Relaxed structures: P63/mmc Hf(10-10) on P213 RhSi(100)

4 cells of Hf(10-10) on 3 of RhSi(100), with [1-210] along [011]; the film is strained by +3.9% and −1.2% in the plane and −1.1% along its normal. The learned potential PET-MAD placed the film on the substrate, for up to three pairs of terminations. DFT then relaxed up to 6 Å on each side of the interface, with the rest of the substrate held and the rest of the film rigid, and the same atoms of each slab alone.

The interface (Hf40Rh30Si30), relaxed in r2SCAN+rVV10:
100
Lattice="4.6776 4.6776 0 -9.3552 4.6776 0 0 0 38.4" pbc="T T F"
Si -0.51 1.924 7.481
Rh -2.799 2.722 7.5
Rh 1.879 2.722 7.5
Si -5.188 6.602 7.481
Si -0.51 6.602 7.481
Rh -2.799 7.4 7.5
Si -7.427 5.088 8.146
Si -2.75 5.088 8.146
Si 1.928 5.088 8.146
Rh -5.114 4.27 8.28
Rh -0.437 4.27 8.28
Rh 4.241 4.27 8.28
Si -1.905 2.77 9.696
Si -6.582 7.448 9.696
Si -1.905 7.448 9.696
Rh 0.424 1.891 9.751
Rh -4.253 6.569 9.751
Rh 0.424 6.569 9.751
Si -4.247 4.249 10.554
Si 0.431 4.249 10.554
Rh -6.584 5.128 10.588
Rh -1.906 5.128 10.588
Rh 2.772 5.128 10.588
Si -4.247 8.927 10.554
Si -0.439 1.909 12.036
Rh -2.784 2.797 12.022
Rh 1.894 2.797 12.022
Si -5.116 6.587 12.036
Si -0.439 6.587 12.036
Rh -2.784 7.474 12.022
Rh -5.151 4.218 12.915
Rh -0.449 4.227 12.904
Si -7.447 5.094 12.903
Si -2.773 5.106 12.888
Si 1.883 5.107 12.86
Rh -5.138 8.884 12.906
Rh 0.463 1.856 14.316
Rh -4.192 6.513 14.303
Si -1.92 2.8 14.361
Rh 0.45 6.601 14.358
Si -1.907 7.456 14.418
Si -6.544 7.38 14.468
Si 0.468 4.222 15.186
Rh 2.733 5.11 15.152
Si -4.247 8.847 15.192
Si -4.28 4.301 15.262
Rh -6.599 5.104 15.272
Rh -1.819 5.13 15.259
Si -0.513 1.948 16.542
Rh -2.799 2.899 16.694
Rh -2.817 7.448 16.702
Rh 1.748 2.644 16.767
Si -0.41 6.61 16.796
Rh 4.068 4.186 17.401
Si 1.884 5.28 17.403
Si -2.68 5.144 17.544
Rh -5.197 4.247 17.612
Rh -0.36 4.296 17.617
Si -7.69 4.95 17.699
Si -5.619 6.609 17.982
Hf -0.594 1.58 19.206
Hf -1.829 7.268 19.28
Hf 1.901 3.726 19.48
Hf -3.628 2.012 19.74
Hf -4.032 5.128 19.781
Hf -4.498 8.154 20.074
Hf -1.189 4.36 20.161
Hf -6.907 5.572 20.28
Hf 3.011 5.12 21.942
Hf 0.604 2.618 22.025
Hf -5.236 3.744 22.112
Hf -2.81 6.306 22.104
Hf -2.304 3.318 22.803
Hf 0.091 5.545 22.808
Hf -5.782 6.833 22.786
Hf -8.141 4.464 22.931
Hf -0.526 1.522 24.749
Hf 1.813 3.86 24.749
Hf -4.034 5.03 24.749
Hf -1.695 7.369 24.749
Hf -3.451 2.105 25.598
Hf -1.112 4.443 25.598
Hf -6.959 5.613 25.598
Hf -4.621 7.952 25.598
Hf 0.64 2.691 27.47
Hf -5.207 3.86 27.47
Hf 2.979 5.03 27.47
Hf -2.868 6.199 27.47
Hf -2.283 3.275 28.334
Hf -8.13 4.444 28.334
Hf 0.056 5.614 28.334
Hf -5.791 6.783 28.334
Hf -0.531 1.516 30.137
Hf 1.807 3.855 30.137
Hf -4.04 5.024 30.137
Hf -1.701 7.363 30.137
Hf -3.458 2.104 30.969
Hf -1.119 4.442 30.969
Hf -6.966 5.612 30.969
Hf -4.628 7.951 30.969

The strained slab of P63/mmc Hf(10-10) alone (Hf40), relaxed in r2SCAN+rVV10:
40
Lattice="4.6776 4.6776 0 -9.3552 4.6776 0 0 0 25.6" pbc="T T F"
Hf -0.425 1.602 7.014
Hf 1.679 3.709 7.009
Hf -3.947 5.126 7.009
Hf -1.842 7.234 7.014
Hf -3.472 2.079 7.834
Hf -1.133 4.418 7.795
Hf -6.947 5.559 7.812
Hf -4.675 7.955 7.813
Hf -5.219 3.828 9.634
Hf 2.952 5.008 9.634
Hf 0.628 2.659 9.667
Hf -2.895 6.178 9.667
Hf -2.307 3.244 10.483
Hf -8.15 4.418 10.483
Hf 0.039 5.593 10.483
Hf -5.811 6.757 10.486
Hf -0.547 1.496 12.375
Hf 1.792 3.835 12.375
Hf -4.055 5.004 12.375
Hf -1.717 7.343 12.375
Hf -3.473 2.079 13.225
Hf -1.134 4.418 13.225
Hf -6.981 5.587 13.225
Hf -4.642 7.926 13.225
Hf 0.618 2.665 15.096
Hf -5.229 3.835 15.096
Hf 2.957 5.004 15.096
Hf -2.89 6.173 15.096
Hf -2.304 3.249 15.96
Hf -8.151 4.419 15.96
Hf 0.034 5.588 15.96
Hf -5.812 6.758 15.96
Hf -0.553 1.49 17.763
Hf 1.786 3.829 17.763
Hf -4.061 4.999 17.763
Hf -1.722 7.337 17.763
Hf -3.48 2.078 18.595
Hf -1.141 4.417 18.595
Hf -6.988 5.586 18.595
Hf -4.649 7.925 18.595
